Relaxed structures: P63/mmc Cd(0001) on Fm-3m Na2O(111)

12 cells of Cd(0001) on 7 of Na2O(111), with [01-10] along [2-31]; the film is strained by −1.1% and −1.1% in the plane and +2.5% along its normal. The learned potential PET-MAD placed the film on the substrate, for up to three pairs of terminations. DFT then relaxed up to 6 Å on each side of the interface, with the rest of the substrate held and the rest of the film rigid, and the same atoms of each slab alone.

The interface (Cd60Na84O42), relaxed in r2SCAN+rVV10:
186
Lattice="-1.9308 10.0325 0 -7.723 -6.6883 0 0 0 44.8" pbc="T T F"
Na -5.787 -3.349 6.638
Na -7.717 -0.005 6.638
Na -3.856 -0.005 6.638
Na -9.648 3.339 6.638
Na -5.787 3.339 6.638
Na -1.925 3.339 6.638
Na -3.856 6.683 6.638
O -7.718 -2.231 7.46
O -3.856 -2.231 7.46
O -5.787 1.113 7.46
O -1.926 1.113 7.46
O -7.718 4.457 7.46
O -3.856 4.457 7.46
O -1.926 7.802 7.46
Na -7.717 -4.46 8.267
Na -5.786 -1.116 8.267
Na -1.924 -1.116 8.267
Na -7.717 2.228 8.267
Na -3.855 2.228 8.267
Na -5.786 5.572 8.267
Na -1.925 5.572 8.267
Na -7.723 -2.232 9.844
Na -3.862 -2.232 9.844
Na -5.792 1.112 9.844
Na -1.931 1.112 9.844
Na -7.723 4.456 9.844
Na -3.862 4.456 9.844
Na -1.931 7.8 9.844
O -7.72 -4.46 10.623
O -5.789 -1.116 10.623
O -1.928 -1.116 10.623
O -7.72 2.228 10.623
O -3.859 2.228 10.623
O -5.789 5.572 10.623
O -1.928 5.572 10.623
Na -5.792 -3.344 11.411
Na -7.723 0 11.411
Na -3.861 0 11.411
Na 0 0 11.411
Na -5.792 3.344 11.411
Na -1.931 3.344 11.411
Na -3.861 6.688 11.411
Na -7.723 -4.459 12.987
Na -5.792 -1.115 12.987
Na -1.931 -1.115 12.987
Na -7.723 2.229 12.987
Na -3.861 2.229 12.987
Na -5.792 5.574 12.987
Na -1.931 5.574 12.987
O -5.792 -3.344 13.775
O -7.723 0 13.775
O -3.861 0 13.775
O 0 0 13.775
O -5.792 3.344 13.775
O -1.931 3.344 13.775
O -3.861 6.688 13.775
Na -7.723 -2.229 14.564
Na -3.861 -2.229 14.564
Na -5.792 1.115 14.564
Na -1.931 1.115 14.564
Na -7.723 4.459 14.564
Na -3.861 4.459 14.564
Na -1.931 7.803 14.564
Na -5.792 -3.344 16.14
Na -7.723 0 16.14
Na -3.861 0 16.14
Na 0 0 16.14
Na -5.792 3.344 16.14
Na -1.931 3.344 16.14
Na -3.861 6.688 16.14
O -7.723 -2.229 16.928
O -3.861 -2.229 16.928
O -5.792 1.115 16.928
O -1.931 1.115 16.928
O -7.723 4.459 16.928
O -3.861 4.459 16.928
O -1.931 7.803 16.928
Na -7.723 -4.459 17.716
Na -5.792 -1.115 17.716
Na -1.931 -1.115 17.716
Na -7.723 2.229 17.716
Na -3.861 2.229 17.716
Na -5.792 5.574 17.716
Na -1.931 5.574 17.716
Na -7.716 -2.227 19.301
Na -3.859 -2.243 19.299
Na -5.804 1.121 19.287
Na -1.936 1.113 19.294
Na -7.712 4.469 19.304
Na -3.85 4.469 19.297
Na -1.94 7.794 19.296
O -7.714 -4.456 20.036
O -3.854 2.228 20.035
O -5.834 -1.101 20.105
O -1.945 -1.149 20.098
O -7.72 2.213 20.092
O -5.758 5.591 20.11
O -1.927 5.601 20.162
Na -3.911 -0.027 20.834
Na -5.769 3.367 20.85
Na -1.933 10.02 20.82
Na -5.764 -3.333 20.884
Na -7.743 0.013 20.896
Na -1.915 3.366 20.851
Na -3.845 6.668 20.931
Na -3.814 2.17 22.344
Na -7.716 -4.488 22.361
Na -5.86 -1.098 22.538
Na -2.012 -1.045 22.45
Na -7.66 2.298 22.468
Na -5.775 5.568 22.575
Na -1.894 5.522 22.665
O -0.009 0.046 23.101
O -5.752 3.327 23.15
O -5.794 -3.35 23.19
O -3.893 -0.003 23.159
O -1.908 3.285 23.16
O -7.752 0.059 23.545
O -3.826 6.654 23.557
Na -1.968 8.048 23.914
Na -1.903 1.116 24.103
Na -5.607 1.236 24.13
Na -3.845 4.145 24.095
Na -7.754 4.477 24.105
Na -7.704 -2.574 24.199
Na -4.027 -2.135 24.177
Cd -7.959 0.117 25.822
Cd -3.567 6.514 25.841
Cd -7.265 2.908 26.921
Cd -1.595 4.401 26.95
Cd -2.374 9.071 26.871
Cd -7.304 -4.776 27.034
Cd -6.297 5.797 26.976
Cd -6.304 -2.006 27.083
Cd -4.394 3.624 27.108
Cd -3.315 -1.458 27.18
Cd -5.307 0.747 27.178
Cd -2.431 1.42 27.175
Cd -2.137 7.434 29.577
Cd -8.884 3.533 29.723
Cd -6.002 4.124 29.749
Cd -6 -3.696 29.771
Cd -7.945 -1.448 29.754
Cd -5.049 -0.909 29.817
Cd -2.116 -0.363 29.82
Cd -6.989 1.321 29.791
Cd -4.069 1.894 29.847
Cd -1.159 2.443 29.807
Cd -3.095 4.694 29.764
Cd -5.016 6.888 29.787
Cd -7.268 -4.807 32.491
Cd -6.302 -2.02 32.491
Cd -3.406 -1.463 32.491
Cd -8.233 0.209 32.491
Cd -5.337 0.767 32.491
Cd -2.441 1.324 32.491
Cd -7.268 2.996 32.491
Cd -4.372 3.553 32.491
Cd -1.476 4.111 32.491
Cd -6.302 5.783 32.491
Cd -3.406 6.34 32.491
Cd -2.441 9.127 32.491
Cd -5.981 -3.694 35.304
Cd -7.912 -1.464 35.304
Cd -5.016 -0.907 35.304
Cd -2.119 -0.35 35.304
Cd -6.946 1.322 35.304
Cd -4.05 1.88 35.304
Cd -1.154 2.437 35.304
Cd -8.877 3.552 35.304
Cd -5.981 4.109 35.304
Cd -3.085 4.667 35.304
Cd -5.016 6.896 35.304
Cd -2.119 7.453 35.304
Cd -7.269 -4.808 38.157
Cd -6.303 -2.022 38.157
Cd -3.407 -1.464 38.157
Cd -8.234 0.208 38.157
Cd -5.338 0.765 38.157
Cd -2.442 1.323 38.157
Cd -7.269 2.995 38.157
Cd -4.373 3.552 38.157
Cd -1.477 4.109 38.157
Cd -6.303 5.781 38.157
Cd -3.407 6.339 38.157
Cd -2.442 9.126 38.157

The strained slab of P63/mmc Cd(0001) alone (Cd60), relaxed in r2SCAN+rVV10:
60
Lattice="-1.9308 10.0325 0 -7.723 -6.6883 0 0 0 25.6" pbc="T T F"
Cd -7.262 -4.846 7.146
Cd -6.297 -2.06 7.146
Cd -3.401 -1.502 7.146
Cd -8.228 0.17 7.146
Cd -5.332 0.727 7.146
Cd -2.435 1.284 7.146
Cd -7.262 2.957 7.146
Cd -4.366 3.514 7.146
Cd -1.47 4.071 7.146
Cd -6.297 5.743 7.146
Cd -3.401 6.301 7.146
Cd -2.435 9.088 7.146
Cd -5.973 -3.725 10.006
Cd -7.903 -1.496 10.006
Cd -5.007 -0.938 10.006
Cd -2.111 -0.381 10.006
Cd -6.938 1.291 10.006
Cd -4.042 1.848 10.006
Cd -1.146 2.406 10.006
Cd -8.869 3.52 10.006
Cd -5.973 4.078 10.006
Cd -3.077 4.635 10.006
Cd -5.007 6.865 10.006
Cd -2.111 7.422 10.006
Cd -7.258 -4.843 12.788
Cd -6.292 -2.057 12.788
Cd -3.396 -1.499 12.788
Cd -8.223 0.173 12.788
Cd -5.327 0.73 12.788
Cd -2.431 1.287 12.788
Cd -7.258 2.959 12.788
Cd -4.362 3.517 12.788
Cd -1.466 4.074 12.788
Cd -6.292 5.746 12.788
Cd -3.396 6.304 12.788
Cd -2.431 9.091 12.788
Cd -5.971 -3.73 15.601
Cd -7.902 -1.501 15.601
Cd -5.005 -0.944 15.601
Cd -2.109 -0.386 15.601
Cd -6.936 1.286 15.601
Cd -4.04 1.843 15.601
Cd -1.144 2.4 15.601
Cd -8.867 3.515 15.601
Cd -5.971 4.073 15.601
Cd -3.075 4.63 15.601
Cd -5.005 6.859 15.601
Cd -2.109 7.417 15.601
Cd -7.259 -4.845 18.454
Cd -6.293 -2.058 18.454
Cd -3.397 -1.501 18.454
Cd -8.224 0.171 18.454
Cd -5.328 0.729 18.454
Cd -2.432 1.286 18.454
Cd -7.259 2.958 18.454
Cd -4.363 3.515 18.454
Cd -1.467 4.073 18.454
Cd -6.293 5.745 18.454
Cd -3.397 6.302 18.454
Cd -2.432 9.089 18.454
